Relaxed surfaces of Sr3Ir (Cmcm)

Miller indices refer to the conventional cell with roughly a = 4.3 Å, b = 13.6 Å, c = 9.9 Å. A slab's termination, or an adsorbate's site, needn't be the most stable one. Unless it was free, the lattice is the bulk crystal's, which may come from another functional.

A (010) slab (4 Ir and 12 Sr atoms), relaxed in r2SCAN+rVV10:
16
Lattice="4.2716 0 0 0 9.7744 0 0 0 26.7023" pbc="T T F"
Sr 0 7.331 7.719
Sr 2.136 0.712 8.602
Sr 2.136 4.176 8.602
Ir 2.136 7.331 9.769
Ir 0 2.444 10.058
Sr 0 5.579 11.21
Sr 0 9.083 11.21
Sr 2.136 2.444 12.153
Sr 2.136 7.331 14.55
Sr 0 0.691 15.493
Sr 0 4.196 15.493
Ir 0 7.331 16.644
Ir 2.136 2.444 16.934
Sr 2.136 5.599 18.101
Sr 2.136 9.063 18.101
Sr 0 2.444 18.984

A (041) slab (8 Ir and 24 Sr atoms), relaxed in r2SCAN+rVV10:
32
Lattice="4.2716 0 0 2.1358 20.7149 0 0 0 30.916" pbc="T T F"
Sr 2.136 19.336 8.165
Sr 4.272 16.37 9.769
Ir 4.272 19.68 10.3
Sr 4.272 1.162 10.596
Sr 4.272 12.962 10.686
Sr 2.136 9.614 10.855
Ir 2.136 15.022 11.619
Sr 2.136 18.385 11.936
Sr 4.272 6.835 12.76
Ir 4.272 10.267 12.792
Sr 2.136 12.378 13.596
Sr 4.272 15.626 13.628
Sr 4.272 3.632 14.02
Sr 2.136 0.309 14.127
Sr 2.136 9.066 14.699
Ir 2.136 5.761 14.797
Ir 4.272 1.039 16.119
Sr 2.136 18.449 16.217
Sr 4.272 6.491 16.789
Sr 2.136 3.168 16.896
Sr 4.272 11.889 17.288
Sr 2.136 15.137 17.32
Ir 4.272 17.248 18.124
Sr 4.272 20.68 18.156
Sr 2.136 9.13 18.98
Ir 2.136 12.493 19.297
Sr 2.136 17.901 20.061
Sr 4.272 14.553 20.23
Sr 2.136 5.638 20.32
Ir 4.272 7.835 20.616
Sr 4.272 11.145 21.147
Sr 2.136 8.179 22.751
